Relaxed surfaces of Ni6MnO8 (Fm-3m)

Miller indices refer to the conventional cell with roughly a = 8.3 Å. A slab's termination, or an adsorbate's site, needn't be the most stable one. Unless it was free, the lattice is the bulk crystal's, which may come from another functional.

A (100) slab with H added as an adsorbate (1 H, 2 Mn, 12 Ni and 16 O atoms, net moment 7 μB), relaxed in r2SCAN+U with the first 8 atoms held:
31
Lattice="5.8844 0 0 0 5.9007 0 0 0 20.7082" pbc="T T F"
O 5.856 5.9 5.861
O 2.912 0 6.142
O 5.861 2.951 6.137
Ni 1.391 1.424 6.153
Ni 4.445 1.417 6.16
Ni 1.385 4.484 6.162
Ni 4.441 4.477 6.151
O 2.919 2.951 6.252
O 1.587 1.602 8.192
O 4.271 1.601 8.186
Ni 5.868 2.948 8.186
Mn 2.923 2.952 8.174
O 1.58 4.3 8.189
O 4.267 4.297 8.196
Ni 2.93 5.898 8.186
O 2.935 2.949 10.089
Ni 4.41 1.471 10.238
Ni 1.45 1.45 10.282
O 5.875 2.946 10.287
Ni 1.438 4.448 10.255
Ni 4.429 4.437 10.287
O 2.94 5.897 10.29
O 5.855 0.03 10.355
Ni 0.138 2.954 12.319
Ni 2.932 5.766 12.322
O 1.368 1.308 12.406
O 4.431 1.435 12.399
O 1.389 4.504 12.363
O 4.583 4.526 12.395
Mn 0.049 5.851 12.415
H 3.814 2.064 12.803

A (100) slab with H added as an adsorbate (1 H, 2 Mn, 12 Ni and 16 O atoms, net moment 7 μB), relaxed in r2SCAN+U with the first 8 atoms held:
31
Lattice="5.8844 0 0 0 5.9007 0 0 0 20.7082" pbc="T T F"
Mn 0.001 0 5.94
Ni 2.944 0.002 5.861
O 1.323 1.324 5.862
O 4.566 1.324 5.872
Ni 0.008 2.951 5.862
O 1.326 4.575 5.868
O 4.569 4.579 5.867
O 5.876 0 7.759
O 2.934 0.001 7.946
Ni 1.485 1.499 7.901
Ni 4.379 1.497 7.905
O 5.873 2.95 7.942
O 2.934 2.951 7.937
Ni 1.484 4.404 7.906
Ni 4.378 4.403 7.9
Mn 2.915 2.949 10.001
Ni 5.86 2.947 10.012
Ni 2.923 5.9 10.012
O 1.549 1.571 10.072
O 4.286 1.58 10.066
O 1.557 4.318 10.069
O 4.294 4.325 10.068
Ni 1.487 1.513 12.072
Ni 4.356 1.5 12.07
O 5.861 2.949 12.145
Ni 1.478 4.391 12.068
Ni 4.348 4.385 12.075
O 2.917 5.897 12.144
O 2.921 2.948 12.33
O 5.858 5.896 12.517
H 5.858 5.895 13.483

A (100) slab with H added as an adsorbate (1 H, 2 Mn, 12 Ni and 16 O atoms, net moment 7 μB), relaxed in r2SCAN+U with the first 8 atoms held:
31
Lattice="5.8844 0 0 0 5.9007 0 0 0 20.7082" pbc="T T F"
Mn 0.001 0 5.94
Ni 2.944 0.002 5.861
O 1.323 1.324 5.862
O 4.566 1.324 5.872
Ni 0.008 2.951 5.862
O 1.326 4.575 5.868
O 4.569 4.579 5.867
O 5.876 0 7.759
Ni 1.491 1.498 7.905
Ni 4.375 1.497 7.906
O 5.876 2.949 7.921
Ni 1.492 4.404 7.908
Ni 4.376 4.404 7.904
O 2.935 0.002 7.952
O 2.934 2.952 7.969
Ni 5.861 2.949 9.928
Ni 2.929 5.9 10.003
O 1.523 1.597 10.094
O 4.304 1.599 10.073
Mn 2.917 2.95 10.077
O 1.544 4.302 10.078
O 4.325 4.301 10.083
O 2.92 0.002 12.072
Ni 1.455 1.406 12.098
Ni 4.39 1.393 12.084
Ni 1.451 4.507 12.084
Ni 4.385 4.499 12.093
O 2.925 2.953 12.302
O 5.861 0.002 12.423
O 5.86 2.953 12.49
H 5.847 2.958 13.457

A (100) slab with H added as an adsorbate (1 H, 2 Mn, 12 Ni and 16 O atoms, net moment 7 μB), relaxed in r2SCAN+U with the first 8 atoms held:
31
Lattice="5.8844 0 0 0 5.9007 0 0 0 20.7082" pbc="T T F"
Mn 0.001 0 5.94
Ni 2.944 0.002 5.861
O 1.323 1.324 5.862
O 4.566 1.324 5.872
Ni 0.008 2.951 5.862
O 1.326 4.575 5.868
O 4.569 4.579 5.867
O 5.876 0 7.759
O 2.934 0.001 7.946
Ni 1.482 1.495 7.901
Ni 4.382 1.494 7.906
O 5.874 2.949 7.941
O 2.932 2.951 7.939
Ni 1.482 4.406 7.906
Ni 4.382 4.406 7.901
Mn 2.92 2.949 9.974
Ni 5.862 2.948 10.017
Ni 2.927 5.899 10.021
O 1.573 1.592 10.079
O 4.279 1.593 10.067
O 1.571 4.306 10.072
O 4.276 4.303 10.068
Ni 1.361 4.502 12.05
Ni 1.363 1.395 12.062
Ni 4.464 1.399 12.06
O 5.861 2.951 12.12
Ni 4.464 4.5 12.067
O 2.917 5.897 12.116
O 5.856 5.9 12.376
O 2.932 2.944 12.54
H 2.934 2.95 13.507

A (100) slab with H added as an adsorbate (1 H, 2 Mn, 12 Ni and 16 O atoms, net moment 7 μB), relaxed in r2SCAN+U with the first 8 atoms held:
31
Lattice="5.8844 0 0 0 5.9007 0 0 0 20.7082" pbc="T T F"
O 5.856 5.9 5.861
O 2.912 0 6.142
O 5.861 2.951 6.137
Ni 1.391 1.424 6.153
Ni 4.445 1.417 6.16
Ni 1.385 4.484 6.162
Ni 4.441 4.477 6.151
O 2.919 2.951 6.252
O 1.583 1.603 8.182
O 4.269 1.602 8.195
Ni 5.866 2.949 8.186
Mn 2.927 2.952 8.173
O 1.583 4.296 8.192
O 4.272 4.3 8.191
Ni 2.927 5.898 8.185
O 2.936 2.951 10.086
Ni 1.459 1.469 10.238
O 0.021 0.025 10.346
Ni 4.417 1.452 10.283
O 5.87 2.943 10.296
Ni 1.436 4.439 10.281
Ni 4.43 4.449 10.257
O 2.93 5.897 10.289
Ni 5.747 2.96 12.324
Ni 2.951 5.767 12.319
O 4.515 1.311 12.391
O 1.451 1.448 12.398
O 1.305 4.528 12.395
O 4.502 4.517 12.368
Mn 5.836 5.859 12.416
H 2.072 2.078 12.794

A (100) slab (2 Mn, 12 Ni and 16 O atoms, net moment 6 μB), relaxed in r2SCAN+U with the first 8 atoms held:
30
Lattice="5.8844 0 0 0 5.9007 0 0 0 20.7082" pbc="T T F"
O 5.856 5.9 5.861
O 2.912 0 6.142
O 5.861 2.951 6.137
Ni 1.391 1.424 6.153
Ni 4.445 1.417 6.16
Ni 1.385 4.484 6.162
Ni 4.441 4.477 6.151
O 2.919 2.951 6.252
Ni 2.93 0.002 8.188
O 1.585 1.604 8.189
O 4.273 1.604 8.195
Mn 2.926 2.952 8.166
Ni 5.869 2.952 8.189
O 1.585 4.3 8.192
O 4.273 4.301 8.193
O 2.935 2.951 10.077
O 2.937 0 10.273
Ni 1.474 1.485 10.28
Ni 4.393 1.487 10.281
O 5.873 2.95 10.278
Ni 1.474 4.416 10.281
Ni 4.393 4.414 10.279
O 5.877 0 10.392
Mn 0.001 5.896 12.227
O 1.321 1.318 12.336
O 4.567 1.316 12.329
Ni 0.004 2.947 12.347
O 1.323 4.573 12.336
O 4.565 4.574 12.328
Ni 2.945 5.895 12.347
